Relaxed crystal structures

VP (P63/mmc), relaxed in r2SCAN:
{"group": "P6_3/mmc", "cell": {"a": 3.267, "c": 6.053}, "sites": [["V", "2a", 0, 0, 0], ["P", "2c", "1/3", "2/3", 0.25]]}

MoCoP2 (P63/mmc), relaxed in r2SCAN:
{"group": "P6_3/mmc", "cell": {"a": 3.294, "c": 11.11}, "sites": [["Co", "2a", 0, 0, 0], ["Mo", "2b", 0, 0, 0.25], ["P", "4f", "1/3", "2/3", 0.1086]]}

WCoP2 (P63/mmc), relaxed in r2SCAN:
{"group": "P6_3/mmc", "cell": {"a": 3.29, "c": 11.154}, "sites": [["Co", "2a", 0, 0, 0], ["W", "2b", 0, 0, 0.25], ["P", "4f", "1/3", "2/3", 0.1086]]}

VWP2 (P63/mmc), relaxed in r2SCAN:
{"group": "P6_3/mmc", "cell": {"a": 3.19, "c": 12.579}, "sites": [["V", "2a", 0, 0, 0], ["W", "2b", 0, 0, 0.25], ["P", "4f", "1/3", "2/3", 0.1212]]}

WP (P-6m2), no spin, relaxed in r2SCAN:
{"group": "P-6m2", "cell": {"a": 3.232, "c": 3.195}, "sites": [["W", "1a", 0, 0, 0], ["P", "1d", "1/3", "2/3", 0.5]]}

Ta2WB2P2 (P63/mmc), relaxed in r2SCAN:
{"group": "P6_3/mmc", "cell": {"a": 3.205, "c": 19.585}, "sites": [["B", "4f", "1/3", "2/3", 0.0003], ["Ta", "4e", 0, 0, 0.0794], ["P", "4f", "1/3", "2/3", 0.1687], ["W", "2b", 0, 0, 0.25]]}

V2WB2P2 (P63/mmc), relaxed in r2SCAN:
{"group": "P6_3/mmc", "cell": {"a": 3.1, "c": 18.717}, "sites": [["B", "4f", "1/3", "2/3", -0.0008], ["V", "4e", 0, 0, 0.0771], ["P", "4f", "1/3", "2/3", 0.1619], ["W", "2b", 0, 0, 0.25]]}

Ti2WB2P2 (P63/mmc), no spin, relaxed in r2SCAN:
{"group": "P6_3/mmc", "cell": {"a": 3.14, "c": 19.649}, "sites": [["B", "4f", "1/3", "2/3", -0.0017], ["Ti", "4e", 0, 0, 0.0792], ["P", "4f", "1/3", "2/3", 0.1674], ["W", "2b", 0, 0, 0.25]]}

V3B2P2 (P63/mmc), no spin, relaxed in r2SCAN:
{"group": "P6_3/mmc", "cell": {"a": 3.055, "c": 18.612}, "sites": [["B", "4f", "1/3", "2/3", -0.0005], ["V", "4e", 0, 0, 0.078], ["P", "4f", "1/3", "2/3", 0.1654], ["V", "2b", 0, 0, 0.25]]}

V2CrB2P2 (P63/mmc), relaxed in r2SCAN:
{"group": "P6_3/mmc", "cell": {"a": 3.041, "c": 18.277}, "sites": [["B", "4f", "1/3", "2/3", -0.0009], ["V", "4e", 0, 0, 0.0798], ["P", "4f", "1/3", "2/3", 0.1685], ["Cr", "2b", 0, 0, 0.25]]}
